Relaxed structures: CoPt2

Films of CoPt2 with (110) faces were cut to different thicknesses. Each has the bulk's composition, and bare surfaces. The in-plane lattice was held at the bulk's, and all atoms relaxed.

CoPt2 (I41/amd), spin-polarized, relaxed in PBEsol:
{"group": "I4_1/amd", "origin": 2, "cell": {"a": 3.794, "c": 22.857}, "sites": [["Co", "8e", 0, 0.25, 0.2886], ["Pt", "8e", 0, 0.25, 0.1238], ["Pt", "8e", 0, 0.25, 0.7897]]}

The (110) surface of CoPt2 (I41/amd), 4.0 Å film, spin-polarized, relaxed in PBEsol:
18
Lattice="11.7392 0 0 -1.2261 5.2234 0 0 0 15.6827" pbc="T T F"
Pt 5.52 1.333 6.53
Pt 4.993 3.89 6.53
Pt 1.885 0.535 6.558
Pt 8.628 4.688 6.558
Co 9.178 2.191 6.697
Co 1.335 3.033 6.697
Pt 7.748 0.441 7.841
Pt 11.397 1.298 7.841
Co 3.403 2.177 7.841
Co 7.11 3.047 7.841
Pt -0.884 3.926 7.841
Pt 2.765 4.782 7.841
Co 1.932 0.49 8.986
Co 8.581 4.733 8.986
Pt 9.2 2.252 9.125
Pt 1.313 2.971 9.125
Pt 5.59 1.35 9.153
Pt 4.923 3.874 9.153

The (110) surface of CoPt2 (I41/amd), 4.0 Å film, spin-polarized, relaxed in r2SCAN:
18
Lattice="11.8434 -0.0025 0 -1.2381 5.2744 0 0 0 15.6827" pbc="T T F"
Pt 5.564 1.34 6.529
Pt 5.041 3.932 6.529
Pt 1.905 0.608 6.586
Co 9.325 2.123 6.636
Co 1.28 3.149 6.636
Pt 8.7 4.664 6.586
Pt 7.834 0.448 7.841
Pt 11.486 1.305 7.841
Co 3.486 2.209 7.841
Co 7.12 3.062 7.841
Pt -0.881 3.967 7.841
Pt 2.771 4.824 7.841
Co 1.928 0.387 9.046
Co 8.677 4.885 9.046
Pt 9.248 2.331 9.097
Pt 1.358 2.941 9.097
Pt 5.645 1.359 9.154
Pt 4.961 3.913 9.154

The (110) surface of CoPt2 (I41/amd), 5.4 Å film, spin-polarized, relaxed in PBEsol:
24
Lattice="11.7392 0 0 -1.2261 5.2234 0 0 0 17.024" pbc="T T F"
Pt 2.04 0.581 6.641
Pt 5.504 1.346 6.639
Pt 5.009 3.877 6.639
Pt 8.473 4.642 6.641
Co 9.077 2.173 6.678
Co 1.436 3.051 6.678
Pt 11.381 1.313 7.402
Pt -0.868 3.911 7.402
Co 3.46 2.246 7.841
Co 7.054 2.978 7.841
Pt 7.654 0.45 7.882
Pt 2.859 4.773 7.882
Pt 9.342 2.162 9.142
Pt 1.171 3.062 9.142
Co 1.797 0.366 9.183
Co 8.716 4.857 9.183
Pt 5.614 1.299 9.622
Pt 4.899 3.924 9.622
Co 7.919 0.439 10.346
Co 2.595 4.784 10.346
Pt -0.247 1.265 10.385
Pt 3.216 2.031 10.383
Pt 7.297 3.193 10.383
Pt 10.76 3.958 10.385

The (110) surface of CoPt2 (I41/amd), 5.4 Å film, spin-polarized, relaxed in r2SCAN:
24
Lattice="11.8434 -0.0025 0 -1.2381 5.2744 0 0 0 17.024" pbc="T T F"
Pt 2.05 0.63 6.645
Pt 5.546 1.351 6.56
Pt 5.06 3.921 6.56
Pt 8.555 4.642 6.645
Co 9.216 2.176 6.664
Co 1.39 3.096 6.664
Pt 11.473 1.311 7.443
Pt -0.867 3.96 7.443
Pt 7.731 0.468 7.823
Co 3.559 2.259 7.833
Co 7.046 3.013 7.833
Pt 2.874 4.804 7.823
Co 1.743 0.377 9.191
Pt 9.415 2.166 9.201
Pt 1.19 3.106 9.201
Co 8.862 4.895 9.191
Pt 5.673 1.322 9.581
Pt 4.932 3.95 9.581
Co 7.93 0.458 10.36
Pt 3.253 2.006 10.379
Pt 7.353 3.266 10.379
Co 2.675 4.814 10.36
Pt -0.243 1.285 10.464
Pt 10.848 3.987 10.464

The (110) surface of CoPt2 (I41/amd), 6.7 Å film, spin-polarized, relaxed in PBEsol:
30
Lattice="11.7392 0 0 -1.2261 5.2234 0 0 0 18.3654" pbc="T T F"
Pt 1.902 0.541 6.617
Pt 5.517 1.342 6.582
Pt 4.997 3.882 6.582
Pt 8.612 4.683 6.617
Co 9.184 2.205 6.681
Co 1.33 3.018 6.681
Pt 11.385 1.304 7.699
Pt -0.872 3.92 7.699
Pt 7.769 0.45 7.828
Co 3.347 2.201 7.784
Co 7.166 3.023 7.784
Pt 2.744 4.773 7.828
Co 1.904 0.447 9.183
Pt 5.581 1.31 9.183
Pt 9.278 2.178 9.183
Pt 1.235 3.045 9.183
Pt 4.932 3.913 9.183
Co 8.609 4.777 9.183
Pt 3.355 2.17 10.538
Pt 7.158 3.053 10.538
Co 7.763 0.482 10.582
Co 2.75 4.742 10.582
Pt -0.262 1.325 10.667
Pt 10.776 3.898 10.667
Pt 1.944 0.362 11.749
Co 9.206 2.111 11.684
Co 1.307 3.112 11.684
Pt 8.569 4.862 11.749
Pt 5.537 1.253 11.784
Pt 4.976 3.97 11.784

The (110) surface of CoPt2 (I41/amd), 6.7 Å film, spin-polarized, relaxed in r2SCAN:
30
Lattice="11.8434 -0.0025 0 -1.2381 5.2744 0 0 0 18.3654" pbc="T T F"
Pt 1.919 0.581 6.593
Pt 5.563 1.352 6.554
Co 9.322 2.2 6.643
Co 1.283 3.072 6.643
Pt 5.042 3.919 6.554
Pt 8.686 4.691 6.593
Pt 11.481 1.304 7.69
Pt -0.876 3.968 7.69
Pt 7.844 0.453 7.797
Co 3.423 2.238 7.763
Co 7.182 3.034 7.763
Pt 2.762 4.819 7.797
Co 1.927 0.452 9.183
Pt 5.637 1.323 9.183
Pt 9.36 2.197 9.183
Pt 1.245 3.075 9.183
Pt 4.968 3.949 9.183
Co 8.679 4.82 9.183
Co 7.782 0.479 10.602
Pt 3.379 2.187 10.568
Pt 7.226 3.085 10.568
Co 2.824 4.793 10.602
Pt -0.257 1.331 10.676
Pt 10.863 3.941 10.676
Co 9.328 2.178 11.722
Co 1.278 3.094 11.722
Pt 1.978 0.334 11.772
Pt 5.584 1.264 11.812
Pt 5.021 4.008 11.812
Pt 8.628 4.938 11.772

The (110) surface of CoPt2 (I41/amd), 8.0 Å film, spin-polarized, relaxed in PBEsol:
36
Lattice="11.7392 0 0 -1.2261 5.2234 0 0 0 19.7067" pbc="T T F"
Pt 1.917 0.547 6.623
Pt 5.509 1.341 6.585
Pt 5.005 3.883 6.585
Pt 8.596 4.677 6.623
Co 9.181 2.211 6.692
Co 1.332 3.013 6.692
Pt 11.388 1.304 7.71
Pt -0.875 3.92 7.71
Pt 7.742 0.45 7.835
Co 3.38 2.202 7.81
Co 7.133 3.021 7.81
Pt 2.771 4.773 7.835
Co 1.944 0.455 9.168
Pt 5.596 1.302 9.248
Pt 9.232 2.154 9.194
Pt 1.281 3.07 9.194
Pt 4.918 3.921 9.248
Co 8.569 4.768 9.168
Co 7.814 0.455 10.539
Pt -0.274 1.302 10.459
Pt 3.362 2.154 10.512
Pt 7.151 3.07 10.512
Pt 10.787 3.921 10.459
Co 2.699 4.768 10.539
Pt 1.872 0.45 11.872
Co 9.249 2.202 11.897
Co 1.264 3.021 11.897
Pt 8.641 4.773 11.872
Pt 5.519 1.304 11.997
Pt 4.994 3.92 11.997
Co 3.312 2.211 13.014
Co 7.201 3.013 13.014
Pt 7.787 0.547 13.084
Pt 11.378 1.341 13.122
Pt -0.865 3.883 13.122
Pt 2.727 4.677 13.084

The (110) surface of CoPt2 (I41/amd), 8.0 Å film, spin-polarized, relaxed in r2SCAN:
36
Lattice="11.8434 -0.0025 0 -1.2381 5.2744 0 0 0 19.7067" pbc="T T F"
Pt 5.558 1.354 6.541
Pt 5.047 3.918 6.541
Pt 1.925 0.581 6.587
Co 9.34 2.199 6.638
Co 1.266 3.073 6.638
Pt 8.68 4.691 6.587
Pt 11.492 1.305 7.719
Pt -0.886 3.967 7.719
Pt 7.822 0.453 7.795
Co 3.435 2.236 7.774
Co 7.17 3.036 7.774
Pt 2.783 4.819 7.795
Co 1.941 0.479 9.153
Pt 5.665 1.316 9.217
Pt 9.327 2.156 9.206
Pt 1.278 3.116 9.206
Pt 4.94 3.956 9.217
Co 8.664 4.793 9.153
Pt -0.256 1.317 10.489
Pt 3.406 2.157 10.501
Pt 7.2 3.115 10.501
Pt 10.862 3.955 10.489
Co 7.863 0.478 10.554
Co 2.743 4.794 10.554
Pt 1.9 0.454 11.912
Co 9.357 2.235 11.932
Co 1.249 3.037 11.932
Pt 8.705 4.818 11.912
Pt 5.57 1.306 11.988
Pt 5.035 3.966 11.988
Pt 7.847 0.579 13.12
Co 3.418 2.2 13.069
Co 7.187 3.072 13.069
Pt 2.759 4.692 13.12
Pt 11.48 1.353 13.166
Pt -0.875 3.919 13.166
